Relaxed crystal structures

HfMn (Pm-3m), no spin, relaxed in r2SCAN:
{"group": "Pm-3m", "cell": {"a": 3.14}, "sites": [["Mn", "1a", 0, 0, 0], ["Hf", "1b", 0.5, 0.5, 0.5]]}
